Relaxed point defects in Cu2Ga2Te3S (C2)

Each is one defect in a periodic cell, named by the atoms that it adds and removes. Nearby atoms may have rearranged, and its site needn't be the most stable one. Unless it was free, the lattice is the bulk crystal's, which may come from another functional.

One interstitial Cu atom (Cu13Ga12S6Te18, charge -1), loosely relaxed in r2SCAN+rVV10:
49
Lattice="-3.8806 8.7555 -5.2172 3.8806 8.7555 5.2172 5.1234 0 -10.4421" pbc="T T T"
Te 2.575 7.174 -11.715
Te 2.325 12.909 -11.612
Cu 0.698 8.892 -11.468
Te 5.16 10.029 -10.362
Cu 3.281 11.646 -9.59
Cu 3.143 5.894 -9.536
Te 1.351 10.013 -9.188
Cu 0.871 7.002 -9.109
Ga 5.714 2.704 -8.497
Ga 5.679 14.346 -8.45
Ga 5.769 8.43 -8.398
S 3.876 1.406 -7.965
S 3.861 13.011 -7.862
S 3.906 7.167 -7.792
Ga 2.042 2.73 -7.319
Ga 2.082 14.405 -7.231
Ga 2.12 8.531 -7.1
Te 0.023 7.141 -6.561
Te 6.442 10.096 -6.479
Te -0.005 13.007 -6.456
Cu -1.989 8.663 -6.204
Cu 4.559 11.781 -6.092
Cu 4.356 5.847 -6.026
Te 2.698 16.152 -5.396
Te 2.511 4.262 -5.206
Te 2.672 10.222 -5.175
Cu 0.601 11.565 -4.457
Cu 0.718 5.958 -4.396
Cu 7.177 8.751 -4.434
Te -1.342 9.935 -4.094
Te -1.204 4.301 -3.995
Te 5.217 7.159 -4.026
Te 5.024 13.065 -3.953
Ga 3.17 2.673 -3.218
Ga 3.183 8.56 -3.196
Ga 2.333 14.21 -3.132
S 1.319 1.371 -2.61
S 1.363 7.211 -2.624
S 0.73 12.395 -2.373
Ga -0.497 2.735 -2.019
Ga -0.465 8.545 -2.046
Ga -0.669 14.134 -1.954
Te 3.885 10.077 -1.206
Cu 1.929 5.896 -0.853
Cu 1.948 11.604 -0.695
Te 0.005 15.872 -0.077
Te 0.005 4.379 -0.007
Cu 4.64 8.782 0.874
Te 2.758 7.08 1.283

One interstitial Cu atom (Cu13Ga12S6Te18, atomic moments summing to 0.7 μB), relaxed in r2SCAN+rVV10:
49
Lattice="-3.8806 8.7555 -5.2172 3.8806 8.7555 5.2172 5.1234 0 -10.4421" pbc="T T T"
Te 2.53 7.141 -11.758
Te 2.406 12.912 -11.66
Cu 0.565 8.785 -11.381
Te 5.104 4.322 -10.453
Te 5.127 10.042 -10.415
Cu 3.185 5.943 -9.559
Cu 3.275 11.649 -9.616
Cu 1.03 7.27 -9.388
Te 1.326 10.03 -9.196
Ga 5.666 2.657 -8.481
Ga 5.654 14.289 -8.486
Ga 5.744 8.456 -8.418
S 3.837 1.33 -7.89
S 3.842 12.967 -7.86
S 3.91 7.17 -7.791
Ga 2.017 2.673 -7.278
Ga 2.024 14.322 -7.288
Ga 2.122 8.547 -7.117
Te 0.007 7.122 -6.589
Te 6.417 10.071 -6.474
Te -0.059 12.966 -6.477
Cu -1.981 8.663 -6.166
Cu 4.399 5.813 -6.052
Cu 4.51 11.72 -6.09
Te 2.541 15.929 -5.264
Te 2.531 4.244 -5.223
Te 2.628 10.213 -5.143
Cu 0.689 5.9 -4.441
Cu 7.152 8.745 -4.414
Cu 0.592 11.608 -4.42
Te -1.318 9.978 -4.074
Te 5.198 7.142 -4.031
Te 5.17 13.018 -4.001
Ga 3.105 2.636 -3.222
Ga 3.139 8.513 -3.202
Ga 2.841 14.139 -3.161
S 1.306 7.168 -2.656
S 1.284 1.324 -2.604
S 1.019 12.734 -2.519
Ga -0.495 8.527 -2.061
Ga -0.529 2.7 -2.038
Ga -0.642 14.233 -1.999
Te 3.84 10.051 -1.219
Cu 1.883 5.853 -0.893
Cu 1.867 11.598 -0.777
Te -0.008 15.896 -0.057
Cu 4.57 8.775 0.872
Te 2.677 7.088 1.221
Te 2.65 13.002 1.19

One interstitial Cu atom (Cu25Ga24S12Te36, charge +1), relaxed in r2SCAN+rVV10:
97
Lattice="-1.319 8.7555 -10.4382 12.8847 -5.837 -0.0078 -7.7613 -5.837 -10.4344" pbc="T T T"
S 2.517 -1.593 -18.284
S -3.992 1.287 -18.247
Ga 0.703 -0.259 -17.668
Ga -5.793 2.673 -17.673
Te 5.026 -4.531 -16.885
Te -1.4 -1.601 -16.898
Cu 3.1 -2.903 -16.531
Cu -3.349 -0.005 -16.502
Te 1.219 -4.476 -15.688
Te -5.22 -1.574 -15.659
Te 1.236 1.363 -15.667
Te -5.206 4.274 -15.66
Cu -0.653 -2.917 -14.831
Cu -7.08 0.011 -14.81
Cu 5.816 0.009 -14.811
Cu -0.632 2.924 -14.797
Te 3.876 -7.464 -14.468
Te -2.591 -4.538 -14.454
Te 3.868 -1.606 -14.464
Te -2.571 1.3 -14.453
Ga 1.762 -6.146 -13.728
Ga -4.671 -3.183 -13.637
Ga 1.796 -0.249 -13.646
Ga -4.64 2.658 -13.645
S 6.414 -4.521 -13.068
S -0.064 -1.58 -13.097
S 6.399 1.318 -13.058
S -0.045 4.236 -13.048
Ga 4.55 -9.01 -12.465
Ga -1.875 -6.132 -12.513
Ga 4.651 -3.116 -12.486
Ga -1.891 -0.249 -12.466
Ga 4.575 2.658 -12.469
Ga -1.868 5.582 -12.462
Te 2.535 -4.528 -11.798
Te -3.969 -1.61 -11.665
Te 8.939 -1.616 -11.673
Te 2.489 1.305 -11.661
Cu 0.563 -2.858 -11.382
Cu 0.538 -8.762 -11.3
Cu -5.902 -5.836 -11.296
Cu 6.971 -5.835 -11.303
Cu 7.008 0.01 -11.311
Cu 0.55 2.921 -11.299
Te 5.069 -7.372 -10.444
Te -1.396 -4.507 -10.428
Te 5.135 -1.553 -10.438
Te -1.322 1.35 -10.45
Te 5.102 4.272 -10.444
Te -1.329 7.191 -10.439
Cu 3.176 -5.789 -9.596
Cu 1.082 -4.422 -9.578
Cu -3.238 -2.88 -9.569
Cu 3.263 0.005 -9.601
Cu -3.192 2.922 -9.589
Cu 9.687 2.927 -9.594
Cu 3.221 5.831 -9.589
Te 1.244 -7.443 -9.218
Te -5.163 -4.527 -9.228
Te 7.762 -4.547 -9.241
Te 1.313 -1.625 -9.214
Te 7.747 1.308 -9.241
Te 1.29 4.212 -9.226
Ga 5.654 -8.992 -8.428
Ga -0.856 -6.14 -8.356
Ga 5.711 -3.175 -8.426
Ga -0.806 -0.266 -8.429
Ga 5.667 2.653 -8.432
Ga -0.784 5.571 -8.423
S 3.88 -4.523 -7.826
S -2.615 -1.603 -7.815
S 10.274 -1.607 -7.842
S 3.833 1.313 -7.839
Ga 8.448 -0.26 -7.269
Ga 2.005 2.654 -7.251
Ga 8.444 -6.09 -7.243
Ga 2.054 -3.196 -7.211
Te -0.072 1.287 -6.454
Te 6.372 -7.451 -6.445
Te -0.081 -4.529 -6.434
Te 6.37 -1.608 -6.447
Cu 4.442 -5.838 -6.069
Cu -2.014 -2.912 -6.065
Cu 10.878 -2.929 -6.099
Cu 4.426 -0.004 -6.089
Te 9 -4.479 -5.231
Te 2.557 -1.564 -5.208
Cu 7.12 -2.921 -4.383
Cu 0.677 0.011 -4.361
Te 5.18 -4.531 -4.007
Te -1.263 -1.61 -4
Ga 9.544 -6.091 -3.207
Ga 3.107 -3.183 -3.189
S 7.718 -1.625 -2.626
S 1.258 1.323 -2.605
Te 10.24 -4.528 -1.223
Te 3.805 -1.607 -1.22

One interstitial Cu atom (Cu13Ga12S6Te18, charge +1), loosely relaxed in HSE06:
49
Lattice="-3.8806 8.7555 -5.2172 3.8806 8.7555 5.2172 5.1234 0 -10.4421" pbc="T T T"
Te 2.544 7.134 -11.807
Te 2.493 12.942 -11.684
Cu 0.55 8.809 -11.405
Te 5.1 4.264 -10.446
Cu 3.201 5.86 -9.614
Cu 1.084 7.23 -9.595
Cu 3.265 11.642 -9.613
Te 1.301 10.013 -9.19
Ga 5.652 14.267 -8.498
Ga 5.678 2.673 -8.449
Ga 5.704 8.474 -8.428
S 3.822 1.378 -7.889
S 3.871 7.16 -7.831
S 3.838 12.982 -7.845
Ga 2.005 14.287 -7.289
Ga 2.01 2.676 -7.229
Ga 2.055 8.468 -7.197
Te -0.06 7.107 -6.465
Te 6.388 10.04 -6.472
Te -0.058 12.947 -6.483
Cu 4.441 5.818 -6.075
Cu -2.009 8.734 -6.083
Cu 4.435 11.653 -6.088
Te 2.563 4.239 -5.216
Te 2.567 10.074 -5.207
Te 2.48 15.874 -5.216
Cu 0.69 5.837 -4.358
Cu 7.134 8.742 -4.387
Cu 0.676 11.663 -4.389
Te 5.193 7.12 -3.996
Te -1.277 10.052 -4.006
Te 5.124 12.975 -3.987
Ga 3.086 2.636 -3.212
Ga 3.134 8.476 -3.21
Ga 3.024 14.268 -3.157
S 1.266 1.349 -2.587
S 1.295 7.184 -2.618
S 1.221 12.961 -2.593
Ga -0.57 2.668 -2.013
Ga -0.486 8.549 -2.043
Ga -0.586 14.311 -2.023
Te 3.839 10.047 -1.264
Cu 1.869 5.82 -0.87
Cu 1.883 11.648 -0.853
Te 0.013 10.063 0.011
Te -0.007 15.896 -0.026
Cu 4.527 8.803 0.873
Te 2.629 7.108 1.222
Te 2.628 12.954 1.22

One interstitial Cu atom (Cu13Ga12S6Te18, atomic moments summing to 0.7 μB), loosely relaxed in HSE06:
49
Lattice="-3.8806 8.7555 -5.2172 3.8806 8.7555 5.2172 5.1234 0 -10.4421" pbc="T T T"
Te 2.533 7.135 -11.756
Te 2.399 12.91 -11.678
Cu 0.553 8.784 -11.382
Te 5.125 10.019 -10.421
Cu 3.211 5.925 -9.561
Cu 3.275 11.649 -9.621
Cu 1.027 7.26 -9.377
Te 1.323 10.019 -9.183
Ga 5.669 2.657 -8.486
Ga 5.667 14.298 -8.482
Ga 5.747 8.456 -8.427
S 3.833 1.36 -7.894
S 3.849 13.001 -7.866
S 3.898 7.213 -7.796
Ga 2.014 2.677 -7.278
Ga 2.028 14.331 -7.288
Ga 2.115 8.567 -7.103
Te 0.03 7.123 -6.609
Te 6.418 10.062 -6.496
Te -0.046 12.976 -6.499
Cu -1.978 8.657 -6.165
Cu 4.389 5.818 -6.06
Cu 4.518 11.729 -6.091
Te 2.535 15.901 -5.258
Te 2.524 4.222 -5.225
Te 2.645 10.197 -5.138
Cu 0.689 5.903 -4.439
Cu 7.149 8.74 -4.415
Cu 0.588 11.598 -4.434
Te -1.334 9.971 -4.05
Te 5.184 7.136 -4.018
Te 5.177 13.019 -3.982
Ga 3.113 2.641 -3.226
Ga 3.149 8.517 -3.198
Ga 2.845 14.132 -3.155
S 1.306 7.204 -2.652
S 1.288 1.355 -2.604
S 0.998 12.756 -2.527
Ga -0.508 8.524 -2.056
Ga -0.534 2.694 -2.032
Ga -0.656 14.238 -1.996
Te 3.853 10.054 -1.231
Cu 1.88 5.852 -0.891
Cu 1.865 11.6 -0.783
Te -0.01 4.284 -0.018
Te -0.004 15.87 -0.049
Cu 4.571 8.771 0.874
Te 2.671 7.081 1.236
Te 2.649 12.994 1.208

One interstitial Cu atom (Cu13Ga12S6Te18, charge -1), loosely relaxed in HSE06:
49
Lattice="-3.8806 8.7555 -5.2172 3.8806 8.7555 5.2172 5.1234 0 -10.4421" pbc="T T T"
Te 2.58 7.162 -11.706
Cu 0.705 8.901 -11.476
Te 5.15 10.008 -10.376
Cu 3.281 11.652 -9.59
Cu 3.164 5.87 -9.531
Te 1.346 10.008 -9.174
Cu 0.866 6.992 -9.116
Ga 5.709 2.705 -8.498
Ga 5.777 8.426 -8.412
Ga 5.693 14.362 -8.447
S 3.861 1.437 -7.966
S 3.875 13.047 -7.863
S 3.896 7.211 -7.798
Ga 2.035 2.742 -7.317
Ga 2.091 14.42 -7.237
Ga 2.112 8.556 -7.09
Te 0.052 7.142 -6.573
Te 6.443 10.085 -6.5
Te 0.017 13.017 -6.477
Te 6.195 4.152 -6.412
Cu -1.98 8.658 -6.201
Cu 4.566 11.785 -6.088
Cu 4.339 5.848 -6.037
Te 2.7 16.15 -5.419
Te 2.501 4.234 -5.203
Te 2.685 10.207 -5.167
Cu 0.592 11.555 -4.465
Cu 0.718 5.958 -4.393
Cu 7.174 8.744 -4.433
Te -1.358 9.936 -4.064
Te -1.207 4.291 -3.973
Te 5.2 7.154 -4.02
Te 5.027 13.066 -3.932
Ga 3.178 2.675 -3.215
Ga 3.186 8.563 -3.195
Ga 2.326 14.215 -3.142
S 1.324 1.399 -2.607
S 1.357 7.248 -2.619
S 0.712 12.408 -2.371
Ga -0.502 2.724 -2.019
Ga -0.484 8.543 -2.042
Ga -0.685 14.127 -1.941
Te 3.903 10.078 -1.22
Cu 1.933 5.895 -0.853
Cu 1.944 11.597 -0.69
Te 0.011 15.847 -0.077
Te 0.021 4.34 -0.02
Cu 4.641 8.771 0.878
Te 2.757 7.054 1.307
